Relaxed structures: P42/nmc Zn3P2(001) on Fm-3m CaS(100)

1 cell of Zn3P2(001) on 4 of CaS(100), with [010] along [011]; the film is strained by +0.5% and +0.5% in the plane and −0.5% along its normal. The learned potential PET-MAD placed the film on the substrate, for up to three pairs of terminations. DFT then relaxed up to 6 Å on each side of the interface, with the rest of the substrate held and the rest of the film rigid, and the same atoms of each slab alone.

The interface (28 Ca, 32 P, 28 S and 48 Zn atoms), relaxed in r2SCAN+rVV10:
136
Lattice="8.0386 0 0 0 8.0386 0 0 0 56" pbc="T T F"
S 2.013 2.008 6.655
S 6.032 2.008 6.655
Ca 0.003 4.017 6.736
Ca 4.023 4.017 6.736
S 2.013 6.027 6.655
S 6.032 6.027 6.655
Ca 0.003 8.036 6.736
Ca 4.023 8.036 6.736
S 0 -0.001 9.53
S 4.02 -0.001 9.53
Ca 2.012 2.009 9.495
Ca 6.031 2.009 9.495
S 0 4.019 9.53
S 4.02 4.019 9.53
Ca 2.012 6.028 9.495
Ca 6.031 6.028 9.495
Ca 0 0 12.352
Ca 4.019 0 12.352
S 2.01 2.01 12.352
S 6.029 2.01 12.352
Ca 0 4.019 12.352
Ca 4.019 4.019 12.352
S 2.01 6.029 12.352
S 6.029 6.029 12.352
S 0 0 15.194
S 4.019 0 15.194
Ca 2.01 2.01 15.194
Ca 6.029 2.01 15.194
S 0 4.019 15.194
S 4.019 4.019 15.194
Ca 2.01 6.029 15.194
Ca 6.029 6.029 15.194
Ca 0 0 18.037
Ca 4.019 0 18.037
S 2.01 2.01 18.037
S 6.029 2.01 18.037
Ca 0 4.019 18.037
Ca 4.019 4.019 18.037
S 2.01 6.029 18.037
S 6.029 6.029 18.037
S 0 0.009 20.872
S 4.019 0.007 20.869
Ca 2.011 2.018 20.856
Ca 6.027 2.017 20.856
S 0 4.01 20.875
S 4.019 4.012 20.883
Ca 2.01 6.024 20.879
Ca 6.028 6.024 20.879
S 2.016 1.95 23.692
S 6.023 1.95 23.691
Ca 0 4.086 23.721
Ca 4.02 4.091 23.741
S 2.01 6.046 23.691
S 6.029 6.047 23.691
Ca 0 7.977 23.669
Ca 4.019 7.976 23.666
Zn 2.02 2.781 25.928
Zn 6.02 2.78 25.926
P 0.001 3.486 26.607
P 4.02 3.447 26.697
Zn 0.003 1.857 28.316
Zn 8.034 5.043 28.325
Zn 4.034 1.899 28.511
Zn 4.022 4.969 28.491
P 1.975 1.403 29.438
P 6.081 1.378 29.441
P 6.064 5.448 29.444
P 1.974 5.471 29.427
Zn 2.287 7.449 30.627
Zn 5.782 7.432 30.645
Zn 2.259 3.447 30.701
Zn 5.805 3.415 30.71
Zn 0.035 1.425 31.169
Zn 0.021 5.414 31.161
P 0.004 7.437 32.24
P 4.024 7.438 32.215
P 0.004 3.421 32.315
P 4.024 3.417 32.31
Zn 4.011 1.375 33.408
Zn 4.038 5.459 33.41
Zn 1.76 7.408 33.765
Zn 6.288 7.479 33.768
Zn 1.766 3.397 33.887
Zn 6.281 3.449 33.889
P 2.025 1.341 35.069
P 5.958 1.403 35.076
P 2.09 5.444 35.072
P 6.025 5.508 35.071
Zn 8.016 1.661 36.258
Zn 0.036 5.189 36.258
Zn 3.986 1.67 36.381
Zn 4.062 5.179 36.379
Zn 2.052 7.433 36.733
Zn 6.006 7.454 36.735
P 0.01 3.425 37.822
P 0.01 7.444 37.832
P 4.029 3.426 37.937
P 4.029 7.443 37.947
Zn 1.986 3.436 39.034
Zn 6.071 3.41 39.033
Zn 0.044 1.157 39.392
Zn 8.007 5.684 39.386
Zn 4.051 1.167 39.513
Zn 3.994 5.679 39.511
P 6.111 1.421 40.695
P 2.005 1.487 40.701
P 1.937 5.42 40.697
P 6.045 5.357 40.697
Zn 5.783 7.412 41.88
Zn 2.256 7.467 41.886
Zn 5.776 3.386 41.999
Zn 2.266 3.458 42.007
Zn 0.013 1.444 42.364
Zn 8.024 5.399 42.361
P 4.022 7.436 43.448
P 0.003 7.44 43.461
P 0.002 3.422 43.573
P 4.024 3.417 43.56
Zn 4.141 1.382 44.646
Zn 4.102 5.452 44.607
Zn 1.833 7.424 44.994
Zn 1.823 3.285 45.067
Zn 6.311 7.52 45.069
Zn 6.378 3.422 45.23
P 2.053 5.331 46.194
P 2.093 1.341 46.331
P 5.994 5.475 46.341
P 5.948 1.448 46.386
Zn 0.019 0.93 47.232
Zn 0.126 6.009 47.189
Zn 3.855 5.902 47.447
Zn 4.01 0.872 47.572
Zn 6.014 6.362 48.666
P 7.914 7.529 49.085
Zn 1.97 6.915 49.216
P 4.106 7.402 49.368

The strained slab of P42/nmc Zn3P2(001) alone (32 P and 48 Zn atoms), relaxed in r2SCAN+rVV10:
80
Lattice="8.0386 0 0 0 8.0386 0 0 0 36" pbc="T T F"
P 0.071 3.366 6.517
P 3.93 3.466 6.74
Zn 6.013 2.768 6.822
Zn 2 2.405 7.214
Zn 8.037 4.883 8.313
Zn 7.927 1.864 8.476
Zn 4.015 4.909 8.6
Zn 4.099 1.991 8.688
P 1.933 5.447 9.503
P 6.095 5.385 9.522
P 1.974 1.416 9.587
P 6.055 1.322 9.676
Zn 2.289 7.402 10.706
Zn 2.241 3.489 10.844
Zn 5.784 7.315 10.784
Zn 5.822 3.426 10.867
Zn 0.031 5.441 11.211
Zn 0.002 1.45 11.338
P 4.002 7.427 12.323
P 4.021 3.413 12.428
P 0.006 3.468 12.436
P 0.001 7.443 12.359
Zn 4.007 1.371 13.526
Zn 4.034 5.455 13.528
Zn 1.756 7.403 13.883
Zn 6.284 7.475 13.886
Zn 1.762 3.393 14.005
Zn 6.278 3.444 14.007
P 2.022 1.336 15.187
P 5.954 1.399 15.194
P 2.087 5.44 15.19
P 6.021 5.503 15.189
Zn 8.012 1.656 16.376
Zn 0.032 5.185 16.376
Zn 3.982 1.665 16.498
Zn 4.058 5.175 16.497
Zn 2.048 7.428 16.851
Zn 6.002 7.45 16.853
P 0.006 3.42 17.94
P 0.007 7.44 17.949
P 4.025 3.422 18.055
P 4.025 7.439 18.065
Zn 1.983 3.431 19.152
Zn 6.067 3.406 19.151
Zn 0.041 1.152 19.51
Zn 8.003 5.68 19.504
Zn 4.048 1.163 19.631
Zn 3.99 5.675 19.629
P 6.107 1.417 20.813
P 2.001 1.483 20.819
P 1.933 5.416 20.815
P 6.041 5.353 20.815
Zn 5.78 7.408 21.998
Zn 2.252 7.463 22.003
Zn 5.772 3.382 22.117
Zn 2.263 3.454 22.125
Zn 0.009 1.44 22.481
Zn 8.021 5.394 22.479
P 4.018 7.431 23.565
P 8.038 7.436 23.579
P 4.021 3.413 23.678
P 8.037 3.418 23.69
Zn 4.098 5.448 24.724
Zn 4.137 1.377 24.764
Zn 1.829 7.42 25.112
Zn 1.82 3.281 25.185
Zn 6.307 7.516 25.187
Zn 6.375 3.418 25.347
P 2.049 5.327 26.312
P 2.09 1.337 26.449
P 5.944 1.443 26.503
P 5.99 5.471 26.459
Zn 0.015 0.925 27.35
Zn 0.123 6.004 27.307
Zn 3.851 5.898 27.565
Zn 4.006 0.867 27.69
Zn 6.011 6.358 28.783
P 7.91 7.524 29.203
Zn 1.966 6.91 29.334
P 4.103 7.398 29.486

The interface (28 Ca, 32 P, 28 S and 48 Zn atoms), relaxed in r2SCAN+rVV10:
136
Lattice="8.0386 0 0 0 8.0386 0 0 0 57.6" pbc="T T F"
S 2.013 2.008 7.257
S 6.032 2.008 7.257
Ca 0.003 4.017 7.339
Ca 4.023 4.017 7.339
S 2.013 6.027 7.257
S 6.032 6.027 7.257
Ca 0.003 8.036 7.339
Ca 4.023 8.036 7.339
S 0 -0.001 10.132
S 4.02 -0.001 10.132
Ca 2.012 2.009 10.097
Ca 6.031 2.009 10.097
S 0 4.019 10.132
S 4.02 4.019 10.132
Ca 2.012 6.028 10.097
Ca 6.031 6.028 10.097
Ca 0 0 12.955
Ca 4.019 0 12.955
S 2.01 2.01 12.955
S 6.029 2.01 12.955
Ca 0 4.019 12.955
Ca 4.019 4.019 12.955
S 2.01 6.029 12.955
S 6.029 6.029 12.955
S 0 0 15.797
S 4.019 0 15.797
Ca 2.01 2.01 15.797
Ca 6.029 2.01 15.797
S 0 4.019 15.797
S 4.019 4.019 15.797
Ca 2.01 6.029 15.797
Ca 6.029 6.029 15.797
Ca 0 0 18.639
Ca 4.019 0 18.639
S 2.01 2.01 18.639
S 6.029 2.01 18.639
Ca 0 4.019 18.639
Ca 4.019 4.019 18.639
S 2.01 6.029 18.639
S 6.029 6.029 18.639
S 0.002 0.013 21.478
S 4.021 0.011 21.485
Ca 2.014 2.005 21.458
Ca 6.03 2.005 21.458
S 0.002 4.014 21.474
S 4.021 4.015 21.471
Ca 2.013 6.037 21.481
Ca 6.031 6.037 21.481
S 2.02 2.075 24.295
S 6.027 2.076 24.294
Ca 0.004 4.088 24.271
Ca 4.023 4.089 24.269
S 2.014 6.018 24.294
S 6.033 6.018 24.295
Ca 0.005 7.979 24.323
Ca 4.024 7.973 24.345
Zn 2.026 1.247 26.53
Zn 6.026 1.249 26.529
P 0.007 0.541 27.21
P 4.027 0.583 27.303
Zn 0.015 2.207 28.884
Zn 0.004 6.987 28.894
Zn 4.034 2.164 29.089
Zn 4.03 7.07 29.068
P 1.978 2.69 30.002
P 6.09 2.668 30.008
P 1.979 6.587 30.004
P 6.074 6.563 30.005
Zn 2.227 0.614 31.203
Zn 5.84 0.593 31.205
Zn 2.313 4.645 31.267
Zn 5.757 4.617 31.273
Zn 0.026 2.662 31.741
Zn 0.014 6.617 31.734
P 0.011 0.619 32.8
P 4.032 0.61 32.762
P 0.01 4.641 32.904
P 4.031 4.628 32.883
Zn 4.017 2.587 33.981
Zn 4.044 6.67 33.983
Zn 1.766 0.58 34.338
Zn 6.294 0.652 34.34
Zn 1.773 4.608 34.46
Zn 6.288 4.66 34.462
P 2.032 2.552 35.642
P 5.964 2.615 35.649
P 2.097 6.655 35.645
P 6.031 6.719 35.644
Zn 8.022 2.872 36.831
Zn 0.042 6.401 36.831
Zn 3.993 2.881 36.953
Zn 4.069 6.391 36.952
Zn 2.059 0.606 37.306
Zn 6.012 0.627 37.308
P 0.017 0.617 38.404
P 0.017 4.636 38.395
P 4.035 0.616 38.52
P 4.035 4.637 38.51
Zn 1.993 4.647 39.607
Zn 6.077 4.622 39.606
Zn 0.051 2.368 39.965
Zn 8.013 6.895 39.959
Zn 4.058 2.378 40.086
Zn 4 6.89 40.084
P 6.117 2.633 41.268
P 2.011 2.699 41.274
P 1.944 6.632 41.27
P 6.051 6.569 41.27
Zn 2.262 0.64 42.458
Zn 5.79 0.585 42.453
Zn 5.782 4.597 42.572
Zn 2.273 4.669 42.58
Zn 0.02 2.655 42.937
Zn 8.031 6.61 42.934
P 0.009 0.613 44.034
P 4.029 0.609 44.02
P 0.009 4.634 44.145
P 4.031 4.628 44.133
Zn 4.029 2.586 45.186
Zn 4.042 6.671 45.181
Zn 1.751 0.606 45.639
Zn 6.311 0.638 45.642
Zn 1.826 4.624 45.68
Zn 6.236 4.65 45.683
P 2.094 2.568 46.903
P 5.959 2.598 46.903
P 2.092 6.681 46.897
P 5.972 6.712 46.903
Zn 0.011 2.993 47.752
Zn 0.01 6.291 47.765
Zn 4.023 3.029 48.078
Zn 4.034 6.296 48.069
P 0.016 4.637 49.471
P 4.034 4.679 49.767
Zn 1.972 4.546 50.369
Zn 6.097 4.538 50.365

The strained slab of P42/nmc Zn3P2(001) alone (32 P and 48 Zn atoms), relaxed in r2SCAN+rVV10:
80
Lattice="8.0386 0 0 0 8.0386 0 0 0 38.4" pbc="T T F"
Zn 2.076 0.537 7.256
Zn 5.992 0.545 7.262
P 0.015 0.641 7.86
P 4.032 0.606 8.144
Zn 0.02 2.257 9.576
Zn 0.008 7.052 9.57
Zn 4.032 2.237 9.871
Zn 4.029 7.035 9.884
P 1.959 2.689 10.75
P 6.113 2.663 10.748
P 6.112 6.583 10.745
P 1.944 6.608 10.751
Zn 2.212 0.627 11.96
Zn 5.851 0.603 11.957
Zn 5.78 4.622 12.013
Zn 2.279 4.652 12.019
Zn 0.014 2.653 12.486
Zn 0.002 6.608 12.479
P 0.012 0.611 13.544
P 4.033 0.613 13.497
P 0.012 4.632 13.648
P 4.033 4.632 13.616
Zn 4.019 2.59 14.715
Zn 4.046 6.674 14.717
Zn 1.768 0.584 15.072
Zn 6.297 0.656 15.074
Zn 1.775 4.612 15.194
Zn 6.29 4.663 15.196
P 2.034 2.555 16.375
P 5.966 2.618 16.383
P 2.099 6.659 16.378
P 6.034 6.723 16.377
Zn 8.025 2.875 17.565
Zn 0.044 6.404 17.564
Zn 3.995 2.885 17.687
Zn 4.071 6.394 17.686
Zn 2.061 0.609 18.039
Zn 6.015 0.63 18.041
P 0.019 0.62 19.138
P 0.019 4.64 19.129
P 4.037 4.641 19.244
P 4.037 0.619 19.253
Zn 6.08 4.625 20.34
Zn 1.995 4.651 20.341
Zn 0.053 2.371 20.699
Zn 8.016 6.899 20.693
Zn 4.06 2.382 20.82
Zn 4.003 6.894 20.818
P 6.119 2.636 22.002
P 2.014 2.702 22.008
P 1.946 6.635 22.003
P 6.054 6.572 22.004
Zn 2.265 0.643 23.192
Zn 5.792 0.589 23.187
Zn 5.785 4.601 23.306
Zn 2.275 4.673 23.314
Zn 0.022 2.659 23.67
Zn 8.033 6.614 23.668
P 0.012 0.616 24.767
P 4.031 0.612 24.754
P 0.011 4.637 24.879
P 4.033 4.632 24.867
Zn 4.032 2.589 25.92
Zn 4.044 6.674 25.915
Zn 1.753 0.609 26.373
Zn 6.314 0.642 26.375
Zn 1.828 4.627 26.413
Zn 6.238 4.654 26.417
P 2.096 2.571 27.637
P 5.961 2.602 27.637
P 2.094 6.684 27.631
P 5.974 6.716 27.637
Zn 0.013 2.997 28.485
Zn 0.012 6.295 28.498
Zn 4.025 3.033 28.812
Zn 4.037 6.299 28.803
P 0.018 4.641 30.204
P 4.037 4.683 30.5
Zn 1.975 4.549 31.102
Zn 6.099 4.541 31.099
